Relaxed structures from a DFT study of an adlayer of atomic I on Pt(111)

They can include metastable forms and reference structures, such as a clean host or a free molecule. Learned potentials proposed many of the starting structures, and made any amorphous part.

A slab (I4Pt76), relaxed in rev-vdW-DF2 with the first 38 atoms held:
80
Lattice="12.1874 0 0 -6.0937 10.5546 0 0 0 22.5" pbc="T T F"
Pt 0 0 6
Pt 4.811 0.555 6
Pt 9.622 1.111 6
Pt 2.245 1.667 6
Pt 7.056 2.222 6
Pt -0.321 2.777 6
Pt 4.49 3.333 6
Pt 9.301 3.889 6
Pt 1.924 4.444 6
Pt 6.735 5 6
Pt -0.641 5.555 6
Pt 4.169 6.111 6
Pt -3.207 6.666 6
Pt 1.604 7.222 6
Pt 6.414 7.777 6
Pt -0.962 8.333 6
Pt 3.849 8.888 6
Pt -3.528 9.444 6
Pt 1.283 9.999 6
Pt 3.207 0.37 8.283
Pt 8.018 0.926 8.283
Pt 0.641 1.481 8.283
Pt 5.452 2.037 8.283
Pt 10.263 2.592 8.283
Pt 2.886 3.148 8.283
Pt 7.697 3.703 8.283
Pt 0.321 4.259 8.283
Pt 5.132 4.814 8.283
Pt -2.245 5.37 8.283
Pt 2.566 5.925 8.283
Pt 7.377 6.481 8.283
Pt 0 7.036 8.283
Pt 4.811 7.592 8.283
Pt -2.566 8.147 8.283
Pt 2.245 8.703 8.283
Pt -5.132 9.258 8.283
Pt -0.321 9.814 8.283
Pt 4.49 10.369 8.283
Pt 1.595 0.172 10.518
Pt 3.863 1.845 10.536
Pt 1.28 2.965 10.54
Pt -1.272 4.066 10.534
Pt 8.34 5.182 10.542
Pt 5.777 6.288 10.531
Pt 3.207 7.402 10.537
Pt -4.161 7.956 10.53
Pt 0.637 8.508 10.531
Pt 2.896 10.176 10.533
Pt 6.423 0.723 10.569
Pt 11.236 1.309 10.55
Pt 8.63 2.393 10.553
Pt 6.101 3.528 10.563
Pt 3.519 4.593 10.588
Pt 0.976 5.755 10.562
Pt -1.61 6.821 10.583
Pt 5.444 9.048 10.586
Pt -1.916 9.644 10.553
Pt 9.649 1.092 12.825
Pt 2.237 1.628 12.794
Pt 9.333 3.871 12.798
Pt 6.722 4.935 12.83
Pt 4.188 6.127 12.802
Pt 1.583 7.158 12.831
Pt -0.967 8.333 12.833
Pt -3.548 9.445 12.824
Pt 1.251 10.037 12.825
Pt 0.03 0 12.858
Pt 4.75 0.466 12.869
Pt 7.156 2.221 12.879
Pt -0.344 2.678 12.861
Pt 4.45 3.362 12.867
Pt 1.977 4.429 12.87
Pt -0.682 5.584 12.87
Pt -3.149 6.688 12.859
Pt 6.405 7.829 12.86
Pt 3.925 8.911 12.864
I 5.438 2 14.994
I 0.303 4.194 15.008
I 7.375 6.448 15.003
I 2.244 8.679 14.989

A slab (I5Pt76), relaxed in rev-vdW-DF2 with the first 38 atoms held:
81
Lattice="12.1874 0 0 -6.0937 10.5546 0 0 0 22.5" pbc="T T F"
Pt 0 0 6
Pt 4.811 0.555 6
Pt 9.622 1.111 6
Pt 2.245 1.667 6
Pt 7.056 2.222 6
Pt -0.321 2.777 6
Pt 4.49 3.333 6
Pt 9.301 3.889 6
Pt 1.924 4.444 6
Pt 6.735 5 6
Pt -0.641 5.555 6
Pt 4.169 6.111 6
Pt -3.207 6.666 6
Pt 1.604 7.222 6
Pt 6.414 7.777 6
Pt -0.962 8.333 6
Pt 3.849 8.888 6
Pt -3.528 9.444 6
Pt 1.283 9.999 6
Pt 3.207 0.37 8.283
Pt 8.018 0.926 8.283
Pt 0.641 1.481 8.283
Pt 5.452 2.037 8.283
Pt 10.263 2.592 8.283
Pt 2.886 3.148 8.283
Pt 7.697 3.703 8.283
Pt 0.321 4.259 8.283
Pt 5.132 4.814 8.283
Pt -2.245 5.37 8.283
Pt 2.566 5.925 8.283
Pt 7.377 6.481 8.283
Pt 0 7.036 8.283
Pt 4.811 7.592 8.283
Pt -2.566 8.147 8.283
Pt 2.245 8.703 8.283
Pt -5.132 9.258 8.283
Pt -0.321 9.814 8.283
Pt 4.49 10.369 8.283
Pt 6.39 0.736 10.547
Pt 11.231 1.303 10.546
Pt 3.845 1.837 10.527
Pt -1.28 4.071 10.531
Pt 3.525 4.625 10.523
Pt 8.339 5.177 10.545
Pt 0.955 5.737 10.545
Pt -1.921 9.626 10.529
Pt 2.89 10.184 10.522
Pt 1.578 0.18 10.563
Pt 8.669 2.389 10.563
Pt 1.3 2.955 10.602
Pt 6.116 3.535 10.557
Pt 5.765 6.282 10.557
Pt -1.619 6.838 10.566
Pt 3.214 7.419 10.562
Pt -4.155 7.974 10.553
Pt 0.659 8.489 10.553
Pt 5.467 9.049 10.559
Pt 0.059 0.02 12.841
Pt 9.55 1.151 12.844
Pt 4.494 3.294 12.798
Pt 9.262 3.878 12.845
Pt 1.914 4.397 12.842
Pt 4.239 6.077 12.822
Pt -3.129 6.664 12.85
Pt 6.379 7.822 12.835
Pt -0.95 8.364 12.83
Pt 3.792 8.833 12.828
Pt -3.513 9.378 12.834
Pt 1.279 10.014 12.83
Pt 4.896 0.556 12.862
Pt 2.242 1.703 12.874
Pt 7.04 2.192 12.864
Pt -0.337 2.759 12.855
Pt 6.711 4.88 12.877
Pt -0.619 5.584 12.852
Pt 1.536 7.292 12.876
I 3.231 0.353 15.02
I 2.593 5.922 14.998
I 7.337 6.46 14.99
I 4.463 10.327 14.993
I -1.269 4.09 15.082

A slab (I5Pt76), relaxed in rev-vdW-DF2 with the first 38 atoms held:
81
Lattice="12.1874 0 0 -6.0937 10.5546 0 0 0 22.5" pbc="T T F"
Pt 0 0 6
Pt 4.811 0.555 6
Pt 9.622 1.111 6
Pt 2.245 1.667 6
Pt 7.056 2.222 6
Pt -0.321 2.777 6
Pt 4.49 3.333 6
Pt 9.301 3.889 6
Pt 1.924 4.444 6
Pt 6.735 5 6
Pt -0.641 5.555 6
Pt 4.169 6.111 6
Pt -3.207 6.666 6
Pt 1.604 7.222 6
Pt 6.414 7.777 6
Pt -0.962 8.333 6
Pt 3.849 8.888 6
Pt -3.528 9.444 6
Pt 1.283 9.999 6
Pt 3.207 0.37 8.283
Pt 8.018 0.926 8.283
Pt 0.641 1.481 8.283
Pt 5.452 2.037 8.283
Pt 10.263 2.592 8.283
Pt 2.886 3.148 8.283
Pt 7.697 3.703 8.283
Pt 0.321 4.259 8.283
Pt 5.132 4.814 8.283
Pt -2.245 5.37 8.283
Pt 2.566 5.925 8.283
Pt 7.377 6.481 8.283
Pt 0 7.036 8.283
Pt 4.811 7.592 8.283
Pt -2.566 8.147 8.283
Pt 2.245 8.703 8.283
Pt -5.132 9.258 8.283
Pt -0.321 9.814 8.283
Pt 4.49 10.369 8.283
Pt 6.414 0.743 10.532
Pt 3.851 1.848 10.523
Pt 1.285 2.961 10.531
Pt 6.108 3.525 10.542
Pt -1.287 4.066 10.525
Pt 0.97 5.736 10.53
Pt 5.766 6.285 10.532
Pt -4.166 7.957 10.541
Pt 0.617 8.507 10.547
Pt 5.458 9.07 10.549
Pt 2.898 10.178 10.523
Pt 1.595 0.152 10.591
Pt 11.239 1.31 10.557
Pt 8.651 2.376 10.584
Pt 3.523 4.619 10.598
Pt 8.34 5.194 10.564
Pt -1.594 6.835 10.555
Pt 3.223 7.411 10.564
Pt -1.92 9.637 10.554
Pt 4.798 0.488 12.817
Pt 2.26 1.688 12.806
Pt -0.34 2.725 12.83
Pt 4.465 3.354 12.845
Pt 9.319 3.88 12.834
Pt -0.666 5.594 12.825
Pt -3.23 6.586 12.849
Pt 1.609 7.215 12.829
Pt 6.425 7.788 12.817
Pt 3.805 8.826 12.844
Pt 1.311 9.99 12.797
Pt 0.057 0.01 12.878
Pt 9.586 1.149 12.866
Pt 7.115 2.222 12.863
Pt 1.97 4.456 12.86
Pt 6.75 4.962 12.853
Pt 4.142 6.114 12.892
Pt -0.86 8.336 12.868
Pt -3.556 9.486 12.871
I 5.449 1.954 15.011
I 0.314 4.239 15.013
I -2.539 8.138 15.003
I 4.464 10.361 15.019
I 5.77 6.249 15.087

A slab (I5Pt76), relaxed in rev-vdW-DF2 with the first 38 atoms held:
81
Lattice="12.1874 0 0 -6.0937 10.5546 0 0 0 22.5" pbc="T T F"
Pt 0 0 6
Pt 4.811 0.555 6
Pt 9.622 1.111 6
Pt 2.245 1.667 6
Pt 7.056 2.222 6
Pt -0.321 2.777 6
Pt 4.49 3.333 6
Pt 9.301 3.889 6
Pt 1.924 4.444 6
Pt 6.735 5 6
Pt -0.641 5.555 6
Pt 4.169 6.111 6
Pt -3.207 6.666 6
Pt 1.604 7.222 6
Pt 6.414 7.777 6
Pt -0.962 8.333 6
Pt 3.849 8.888 6
Pt -3.528 9.444 6
Pt 1.283 9.999 6
Pt 3.207 0.37 8.283
Pt 8.018 0.926 8.283
Pt 0.641 1.481 8.283
Pt 5.452 2.037 8.283
Pt 10.263 2.592 8.283
Pt 2.886 3.148 8.283
Pt 7.697 3.703 8.283
Pt 0.321 4.259 8.283
Pt 5.132 4.814 8.283
Pt -2.245 5.37 8.283
Pt 2.566 5.925 8.283
Pt 7.377 6.481 8.283
Pt 0 7.036 8.283
Pt 4.811 7.592 8.283
Pt -2.566 8.147 8.283
Pt 2.245 8.703 8.283
Pt -5.132 9.258 8.283
Pt -0.321 9.814 8.283
Pt 4.49 10.369 8.283
Pt 1.621 0.182 10.53
Pt 11.219 1.305 10.529
Pt 3.849 1.863 10.539
Pt 8.649 2.393 10.542
Pt 6.095 3.514 10.538
Pt 0.966 5.731 10.527
Pt 5.789 6.288 10.542
Pt -1.608 6.846 10.524
Pt 0.647 8.519 10.526
Pt 5.447 9.055 10.529
Pt 6.401 0.741 10.557
Pt 1.274 2.933 10.588
Pt -1.271 4.088 10.557
Pt 3.543 4.636 10.559
Pt 8.343 5.162 10.559
Pt 3.189 7.402 10.555
Pt -4.184 7.98 10.588
Pt -1.913 9.608 10.557
Pt 2.915 10.184 10.585
Pt 4.872 0.563 12.847
Pt 9.263 3.931 12.849
Pt 1.923 4.456 12.832
Pt -0.661 5.499 12.828
Pt 4.149 6.043 12.847
Pt -3.191 6.651 12.829
Pt 1.658 7.221 12.826
Pt -0.99 8.372 12.825
Pt 1.273 9.985 12.831
Pt -6.09 10.547 12.766
Pt 9.598 1.056 12.863
Pt 2.22 1.705 12.862
Pt 7.081 2.19 12.852
Pt -0.255 2.775 12.867
Pt 4.463 3.316 12.851
Pt 6.744 5.024 12.851
Pt 6.468 7.775 12.865
Pt 3.816 8.937 12.867
Pt -3.554 9.378 12.87
I 3.144 0.336 15.021
I 10.305 2.537 15.02
I -0.01 7.023 15
I 4.809 7.624 15.018
I 6.1 3.518 15.077

A slab (I5Pt76), relaxed in rev-vdW-DF2 with the first 38 atoms held:
81
Lattice="12.1874 0 0 -6.0937 10.5546 0 0 0 22.5" pbc="T T F"
Pt 0 0 6
Pt 4.811 0.555 6
Pt 9.622 1.111 6
Pt 2.245 1.667 6
Pt 7.056 2.222 6
Pt -0.321 2.777 6
Pt 4.49 3.333 6
Pt 9.301 3.889 6
Pt 1.924 4.444 6
Pt 6.735 5 6
Pt -0.641 5.555 6
Pt 4.169 6.111 6
Pt -3.207 6.666 6
Pt 1.604 7.222 6
Pt 6.414 7.777 6
Pt -0.962 8.333 6
Pt 3.849 8.888 6
Pt -3.528 9.444 6
Pt 1.283 9.999 6
Pt 3.207 0.37 8.283
Pt 8.018 0.926 8.283
Pt 0.641 1.481 8.283
Pt 5.452 2.037 8.283
Pt 10.263 2.592 8.283
Pt 2.886 3.148 8.283
Pt 7.697 3.703 8.283
Pt 0.321 4.259 8.283
Pt 5.132 4.814 8.283
Pt -2.245 5.37 8.283
Pt 2.566 5.925 8.283
Pt 7.377 6.481 8.283
Pt 0 7.036 8.283
Pt 4.811 7.592 8.283
Pt -2.566 8.147 8.283
Pt 2.245 8.703 8.283
Pt -5.132 9.258 8.283
Pt -0.321 9.814 8.283
Pt 4.49 10.369 8.283
Pt 6.418 0.735 10.514
Pt 3.849 1.854 10.533
Pt 8.666 2.406 10.525
Pt -1.279 4.08 10.547
Pt 3.537 4.631 10.545
Pt -1.599 6.854 10.535
Pt 3.205 7.404 10.525
Pt -4.167 7.95 10.541
Pt 0.636 8.505 10.549
Pt 5.454 9.064 10.544
Pt 1.62 0.195 10.555
Pt 11.238 1.276 10.563
Pt 1.263 2.956 10.561
Pt 6.072 3.517 10.554
Pt 8.349 5.167 10.561
Pt 0.973 5.721 10.58
Pt 5.781 6.307 10.572
Pt -1.934 9.613 10.568
Pt 2.903 10.196 10.568
Pt 12.132 0.037 12.827
Pt 4.861 0.568 12.825
Pt 2.259 1.584 12.826
Pt 7.064 2.202 12.828
Pt -0.264 2.798 12.839
Pt 9.235 3.927 12.844
Pt -0.649 5.549 12.847
Pt -3.236 6.657 12.846
Pt 1.581 7.257 12.85
Pt 6.394 7.683 12.85
Pt 3.841 8.895 12.844
Pt -3.432 9.437 12.847
Pt 1.256 10.021 12.835
Pt 9.551 1.052 12.86
Pt 4.591 3.317 12.863
Pt 1.91 4.498 12.852
Pt 6.736 4.965 12.866
Pt 4.186 6.068 12.852
Pt -0.923 8.378 12.887
I 10.242 2.549 14.999
I 2.903 3.087 14.992
I -5.138 9.26 14.976
I -1.538 6.877 15.088
I 3.174 7.417 15.084

A slab (I6Pt76), relaxed in rev-vdW-DF2 with the first 38 atoms held:
82
Lattice="12.1874 0 0 -6.0937 10.5546 0 0 0 22.5" pbc="T T F"
Pt 0 0 6
Pt 4.811 0.555 6
Pt 9.622 1.111 6
Pt 2.245 1.667 6
Pt 7.056 2.222 6
Pt -0.321 2.777 6
Pt 4.49 3.333 6
Pt 9.301 3.889 6
Pt 1.924 4.444 6
Pt 6.735 5 6
Pt -0.641 5.555 6
Pt 4.169 6.111 6
Pt -3.207 6.666 6
Pt 1.604 7.222 6
Pt 6.414 7.777 6
Pt -0.962 8.333 6
Pt 3.849 8.888 6
Pt -3.528 9.444 6
Pt 1.283 9.999 6
Pt 3.207 0.37 8.283
Pt 8.018 0.926 8.283
Pt 0.641 1.481 8.283
Pt 5.452 2.037 8.283
Pt 10.263 2.592 8.283
Pt 2.886 3.148 8.283
Pt 7.697 3.703 8.283
Pt 0.321 4.259 8.283
Pt 5.132 4.814 8.283
Pt -2.245 5.37 8.283
Pt 2.566 5.925 8.283
Pt 7.377 6.481 8.283
Pt 0 7.036 8.283
Pt 4.811 7.592 8.283
Pt -2.566 8.147 8.283
Pt 2.245 8.703 8.283
Pt -5.132 9.258 8.283
Pt -0.321 9.814 8.283
Pt 4.49 10.369 8.283
Pt 6.417 0.734 10.525
Pt 3.855 1.845 10.543
Pt 8.654 2.405 10.535
Pt -1.28 4.075 10.54
Pt 3.539 4.63 10.534
Pt -1.602 6.851 10.525
Pt 3.204 7.401 10.524
Pt -4.169 7.948 10.537
Pt 5.449 9.063 10.541
Pt 1.615 0.197 10.555
Pt 11.237 1.274 10.553
Pt 1.268 2.955 10.552
Pt 6.082 3.511 10.564
Pt 8.351 5.167 10.561
Pt 0.971 5.724 10.575
Pt 5.78 6.304 10.568
Pt 0.642 8.514 10.556
Pt -1.936 9.622 10.574
Pt 2.893 10.191 10.579
Pt 12.136 0.028 12.829
Pt 4.808 0.557 12.843
Pt 9.582 1.052 12.845
Pt 2.239 1.59 12.833
Pt -0.257 2.796 12.828
Pt 4.571 3.344 12.847
Pt 9.253 3.934 12.847
Pt 1.909 4.495 12.843
Pt -0.651 5.537 12.845
Pt -3.243 6.656 12.849
Pt 3.864 8.871 12.847
Pt -3.465 9.421 12.845
Pt 7.079 2.244 12.854
Pt 6.74 4.987 12.869
Pt 4.188 6.069 12.852
Pt 1.585 7.222 12.851
Pt 6.393 7.688 12.854
Pt -0.945 8.335 12.859
Pt 1.281 9.971 12.856
I 10.292 2.554 15.002
I 2.856 3.112 15.001
I -5.141 9.265 15.003
I 6.419 0.697 15.099
I -1.551 6.857 15.099
I 3.162 7.423 15.099

A slab (I6Pt76), relaxed in rev-vdW-DF2 with the first 38 atoms held:
82
Lattice="12.1874 0 0 -6.0937 10.5546 0 0 0 22.5" pbc="T T F"
Pt 0 0 6
Pt 4.811 0.555 6
Pt 9.622 1.111 6
Pt 2.245 1.667 6
Pt 7.056 2.222 6
Pt -0.321 2.777 6
Pt 4.49 3.333 6
Pt 9.301 3.889 6
Pt 1.924 4.444 6
Pt 6.735 5 6
Pt -0.641 5.555 6
Pt 4.169 6.111 6
Pt -3.207 6.666 6
Pt 1.604 7.222 6
Pt 6.414 7.777 6
Pt -0.962 8.333 6
Pt 3.849 8.888 6
Pt -3.528 9.444 6
Pt 1.283 9.999 6
Pt 3.207 0.37 8.283
Pt 8.018 0.926 8.283
Pt 0.641 1.481 8.283
Pt 5.452 2.037 8.283
Pt 10.263 2.592 8.283
Pt 2.886 3.148 8.283
Pt 7.697 3.703 8.283
Pt 0.321 4.259 8.283
Pt 5.132 4.814 8.283
Pt -2.245 5.37 8.283
Pt 2.566 5.925 8.283
Pt 7.377 6.481 8.283
Pt 0 7.036 8.283
Pt 4.811 7.592 8.283
Pt -2.566 8.147 8.283
Pt 2.245 8.703 8.283
Pt -5.132 9.258 8.283
Pt -0.321 9.814 8.283
Pt 4.49 10.369 8.283
Pt 6.422 0.743 10.531
Pt 11.234 1.294 10.534
Pt 3.848 1.84 10.534
Pt 1.284 2.952 10.539
Pt -1.289 4.07 10.53
Pt 3.528 4.637 10.532
Pt 5.776 6.284 10.531
Pt -1.592 6.842 10.535
Pt -4.173 7.964 10.534
Pt 5.459 9.073 10.54
Pt -1.927 9.627 10.538
Pt 2.878 10.174 10.534
Pt 1.605 0.183 10.634
Pt 8.661 2.405 10.575
Pt 6.097 3.515 10.578
Pt 8.34 5.181 10.579
Pt 0.97 5.722 10.561
Pt 3.218 7.415 10.559
Pt 0.629 8.514 10.558
Pt 4.801 0.538 12.81
Pt 9.592 1.147 12.819
Pt -0.303 2.761 12.814
Pt 4.543 3.335 12.817
Pt 1.882 4.506 12.844
Pt -0.632 5.589 12.849
Pt 4.131 6.088 12.848
Pt -3.225 6.607 12.82
Pt 6.415 7.786 12.812
Pt -0.881 8.331 12.844
Pt 3.814 8.808 12.844
Pt 1.316 9.964 12.848
Pt 2.231 1.629 12.877
Pt 7.069 2.229 12.881
Pt 9.287 3.879 12.88
Pt 6.743 4.977 12.881
Pt 1.604 7.216 12.861
Pt -3.546 9.465 12.875
Pt -6.059 10.552 12.877
I 2.856 3.131 15.017
I -2.562 8.151 15.015
I 4.499 10.327 15.017
I 6.441 0.778 15.088
I -1.326 4.08 15.091
I 5.795 6.248 15.089

A slab (I6Pt76), relaxed in rev-vdW-DF2 with the first 38 atoms held:
82
Lattice="12.1874 0 0 -6.0937 10.5546 0 0 0 22.5" pbc="T T F"
Pt 0 0 6
Pt 4.811 0.555 6
Pt 9.622 1.111 6
Pt 2.245 1.667 6
Pt 7.056 2.222 6
Pt -0.321 2.777 6
Pt 4.49 3.333 6
Pt 9.301 3.889 6
Pt 1.924 4.444 6
Pt 6.735 5 6
Pt -0.641 5.555 6
Pt 4.169 6.111 6
Pt -3.207 6.666 6
Pt 1.604 7.222 6
Pt 6.414 7.777 6
Pt -0.962 8.333 6
Pt 3.849 8.888 6
Pt -3.528 9.444 6
Pt 1.283 9.999 6
Pt 3.207 0.37 8.283
Pt 8.018 0.926 8.283
Pt 0.641 1.481 8.283
Pt 5.452 2.037 8.283
Pt 10.263 2.592 8.283
Pt 2.886 3.148 8.283
Pt 7.697 3.703 8.283
Pt 0.321 4.259 8.283
Pt 5.132 4.814 8.283
Pt -2.245 5.37 8.283
Pt 2.566 5.925 8.283
Pt 7.377 6.481 8.283
Pt 0 7.036 8.283
Pt 4.811 7.592 8.283
Pt -2.566 8.147 8.283
Pt 2.245 8.703 8.283
Pt -5.132 9.258 8.283
Pt -0.321 9.814 8.283
Pt 4.49 10.369 8.283
Pt 6.416 0.746 10.517
Pt 11.249 1.297 10.539
Pt 3.844 1.851 10.514
Pt -1.282 4.067 10.525
Pt 3.533 4.613 10.549
Pt 8.347 5.173 10.53
Pt 0.96 5.743 10.542
Pt 5.755 6.298 10.548
Pt -4.161 7.968 10.536
Pt -1.913 9.642 10.549
Pt 2.897 10.183 10.517
Pt 1.598 0.158 10.597
Pt 8.658 2.387 10.594
Pt 1.284 2.978 10.566
Pt 6.109 3.538 10.556
Pt -1.609 6.854 10.563
Pt 3.202 7.428 10.551
Pt 0.625 8.488 10.594
Pt 5.47 9.058 10.572
Pt 4.807 0.543 12.796
Pt 9.615 1.141 12.843
Pt 2.267 1.667 12.841
Pt 4.428 3.367 12.828
Pt 9.293 3.903 12.848
Pt 6.714 4.93 12.819
Pt -0.624 5.579 12.836
Pt 4.22 6.124 12.819
Pt -3.167 6.67 12.794
Pt 6.402 7.849 12.844
Pt 3.805 8.848 12.832
Pt 1.293 10.027 12.799
Pt 0.083 0.034 12.888
Pt 7.116 2.207 12.864
Pt -0.303 2.75 12.855
Pt 1.884 4.382 12.854
Pt 1.551 7.283 12.877
Pt -0.928 8.363 12.923
Pt -3.518 9.477 12.911
I 5.496 2.145 15.029
I 2.562 5.934 15.009
I 7.138 6.382 15.018
I 4.478 10.324 15.021
I -1.304 4.106 15.085
I -2.153 8.918 15.235

A slab (I6Pt76), relaxed in rev-vdW-DF2 with the first 38 atoms held:
82
Lattice="12.1874 0 0 -6.0937 10.5546 0 0 0 22.5" pbc="T T F"
Pt 0 0 6
Pt 4.811 0.555 6
Pt 9.622 1.111 6
Pt 2.245 1.667 6
Pt 7.056 2.222 6
Pt -0.321 2.777 6
Pt 4.49 3.333 6
Pt 9.301 3.889 6
Pt 1.924 4.444 6
Pt 6.735 5 6
Pt -0.641 5.555 6
Pt 4.169 6.111 6
Pt -3.207 6.666 6
Pt 1.604 7.222 6
Pt 6.414 7.777 6
Pt -0.962 8.333 6
Pt 3.849 8.888 6
Pt -3.528 9.444 6
Pt 1.283 9.999 6
Pt 3.207 0.37 8.283
Pt 8.018 0.926 8.283
Pt 0.641 1.481 8.283
Pt 5.452 2.037 8.283
Pt 10.263 2.592 8.283
Pt 2.886 3.148 8.283
Pt 7.697 3.703 8.283
Pt 0.321 4.259 8.283
Pt 5.132 4.814 8.283
Pt -2.245 5.37 8.283
Pt 2.566 5.925 8.283
Pt 7.377 6.481 8.283
Pt 0 7.036 8.283
Pt 4.811 7.592 8.283
Pt -2.566 8.147 8.283
Pt 2.245 8.703 8.283
Pt -5.132 9.258 8.283
Pt -0.321 9.814 8.283
Pt 4.49 10.369 8.283
Pt 6.43 0.755 10.55
Pt 11.242 1.272 10.548
Pt 8.666 2.407 10.521
Pt 1.285 2.964 10.521
Pt 3.53 4.639 10.541
Pt 8.335 5.174 10.525
Pt 3.21 7.402 10.526
Pt -4.169 7.959 10.518
Pt 0.643 8.512 10.54
Pt 5.446 9.072 10.539
Pt -1.934 9.615 10.55
Pt 1.609 0.2 10.56
Pt 3.862 1.829 10.557
Pt 6.068 3.518 10.56
Pt -1.301 4.086 10.566
Pt 0.956 5.722 10.588
Pt 5.791 6.291 10.6
Pt -1.573 6.859 10.581
Pt 2.872 10.171 10.566
Pt 4.776 0.608 12.831
Pt 9.635 1.14 12.827
Pt 2.185 1.611 12.827
Pt 7.064 2.156 12.827
Pt -0.327 2.775 12.824
Pt 4.551 3.354 12.835
Pt 9.369 3.881 12.835
Pt 1.866 4.486 12.831
Pt -3.218 6.643 12.793
Pt 1.581 7.228 12.833
Pt 6.404 7.74 12.839
Pt -3.457 9.42 12.82
Pt 1.368 10.002 12.849
Pt 12.123 0.062 12.874
Pt 6.728 5.045 12.874
Pt 4.16 6.095 12.854
Pt -0.979 8.241 12.855
Pt 3.876 8.919 12.852
Pt -0.659 5.532 12.975
I 2.871 3.106 14.981
I 7.694 3.666 15.004
I -5.086 9.25 15.003
I -0.352 9.812 14.983
I 3.234 7.422 15.077
I -0.721 5.486 15.577

A slab (I7Pt76), relaxed in rev-vdW-DF2 with the first 38 atoms held:
83
Lattice="12.1874 0 0 -6.0937 10.5546 0 0 0 22.5" pbc="T T F"
Pt 0 0 6
Pt 4.811 0.555 6
Pt 9.622 1.111 6
Pt 2.245 1.667 6
Pt 7.056 2.222 6
Pt -0.321 2.777 6
Pt 4.49 3.333 6
Pt 9.301 3.889 6
Pt 1.924 4.444 6
Pt 6.735 5 6
Pt -0.641 5.555 6
Pt 4.169 6.111 6
Pt -3.207 6.666 6
Pt 1.604 7.222 6
Pt 6.414 7.777 6
Pt -0.962 8.333 6
Pt 3.849 8.888 6
Pt -3.528 9.444 6
Pt 1.283 9.999 6
Pt 3.207 0.37 8.283
Pt 8.018 0.926 8.283
Pt 0.641 1.481 8.283
Pt 5.452 2.037 8.283
Pt 10.263 2.592 8.283
Pt 2.886 3.148 8.283
Pt 7.697 3.703 8.283
Pt 0.321 4.259 8.283
Pt 5.132 4.814 8.283
Pt -2.245 5.37 8.283
Pt 2.566 5.925 8.283
Pt 7.377 6.481 8.283
Pt 0 7.036 8.283
Pt 4.811 7.592 8.283
Pt -2.566 8.147 8.283
Pt 2.245 8.703 8.283
Pt -5.132 9.258 8.283
Pt -0.321 9.814 8.283
Pt 4.49 10.369 8.283
Pt 6.423 0.741 10.525
Pt 11.236 1.294 10.53
Pt 3.847 1.839 10.531
Pt 1.283 2.957 10.534
Pt -1.287 4.073 10.524
Pt 3.527 4.637 10.53
Pt 5.772 6.285 10.525
Pt -1.593 6.843 10.533
Pt -4.174 7.966 10.531
Pt 5.456 9.069 10.535
Pt -1.923 9.626 10.534
Pt 2.879 10.175 10.531
Pt 1.606 0.183 10.63
Pt 8.661 2.406 10.573
Pt 6.096 3.515 10.577
Pt 8.338 5.184 10.578
Pt 0.976 5.741 10.587
Pt 3.2 7.414 10.588
Pt 0.64 8.502 10.585
Pt 4.798 0.546 12.808
Pt 9.594 1.152 12.816
Pt -0.309 2.757 12.811
Pt 4.545 3.33 12.816
Pt 1.877 4.49 12.83
Pt -0.651 5.58 12.837
Pt 4.146 6.078 12.836
Pt -3.231 6.61 12.82
Pt 6.421 7.784 12.812
Pt -0.894 8.341 12.83
Pt 3.828 8.814 12.832
Pt 1.318 9.984 12.837
Pt 0.038 0 12.873
Pt 2.23 1.626 12.875
Pt 7.072 2.235 12.882
Pt 9.281 3.883 12.88
Pt 6.744 4.973 12.884
Pt -3.551 9.469 12.874
Pt 1.602 7.216 12.994
I 2.854 3.131 15.008
I -2.566 8.154 15.006
I 4.504 10.333 15.006
I 6.433 0.778 15.079
I -1.329 4.062 15.083
I 5.802 6.254 15.082
I 1.601 7.203 15.6

A slab (I7Pt76), relaxed in rev-vdW-DF2 with the first 38 atoms held:
83
Lattice="12.1874 0 0 -6.0937 10.5546 0 0 0 22.5" pbc="T T F"
Pt 0 0 6
Pt 4.811 0.555 6
Pt 9.622 1.111 6
Pt 2.245 1.667 6
Pt 7.056 2.222 6
Pt -0.321 2.777 6
Pt 4.49 3.333 6
Pt 9.301 3.889 6
Pt 1.924 4.444 6
Pt 6.735 5 6
Pt -0.641 5.555 6
Pt 4.169 6.111 6
Pt -3.207 6.666 6
Pt 1.604 7.222 6
Pt 6.414 7.777 6
Pt -0.962 8.333 6
Pt 3.849 8.888 6
Pt -3.528 9.444 6
Pt 1.283 9.999 6
Pt 3.207 0.37 8.283
Pt 8.018 0.926 8.283
Pt 0.641 1.481 8.283
Pt 5.452 2.037 8.283
Pt 10.263 2.592 8.283
Pt 2.886 3.148 8.283
Pt 7.697 3.703 8.283
Pt 0.321 4.259 8.283
Pt 5.132 4.814 8.283
Pt -2.245 5.37 8.283
Pt 2.566 5.925 8.283
Pt 7.377 6.481 8.283
Pt 0 7.036 8.283
Pt 4.811 7.592 8.283
Pt -2.566 8.147 8.283
Pt 2.245 8.703 8.283
Pt -5.132 9.258 8.283
Pt -0.321 9.814 8.283
Pt 4.49 10.369 8.283
Pt 6.417 0.738 10.52
Pt 11.236 1.273 10.55
Pt 3.859 1.847 10.537
Pt 8.653 2.404 10.533
Pt 1.266 2.957 10.549
Pt -1.284 4.076 10.535
Pt 3.538 4.632 10.532
Pt -1.603 6.847 10.521
Pt 3.209 7.4 10.52
Pt -4.167 7.95 10.534
Pt 0.643 8.515 10.549
Pt 5.45 9.06 10.535
Pt 1.617 0.199 10.552
Pt 6.088 3.527 10.589
Pt 8.334 5.166 10.589
Pt 0.971 5.725 10.574
Pt 5.791 6.293 10.595
Pt -1.934 9.621 10.573
Pt 2.893 10.19 10.578
Pt 12.141 0.036 12.825
Pt 4.805 0.558 12.842
Pt 9.582 1.048 12.844
Pt 2.235 1.595 12.829
Pt 7.079 2.225 12.842
Pt -0.255 2.793 12.825
Pt 4.558 3.336 12.835
Pt 9.266 3.928 12.834
Pt 1.905 4.498 12.843
Pt -0.646 5.535 12.843
Pt 4.173 6.078 12.842
Pt -3.226 6.667 12.837
Pt 1.583 7.225 12.848
Pt 6.393 7.708 12.839
Pt 3.865 8.878 12.846
Pt -3.458 9.427 12.842
Pt -0.939 8.337 12.854
Pt 1.282 9.966 12.853
Pt 6.739 4.99 12.997
I 10.293 2.552 14.992
I 2.853 3.112 14.994
I -5.134 9.277 14.992
I 6.412 0.679 15.09
I -1.536 6.864 15.089
I 3.164 7.435 15.088
I 6.741 4.981 15.599
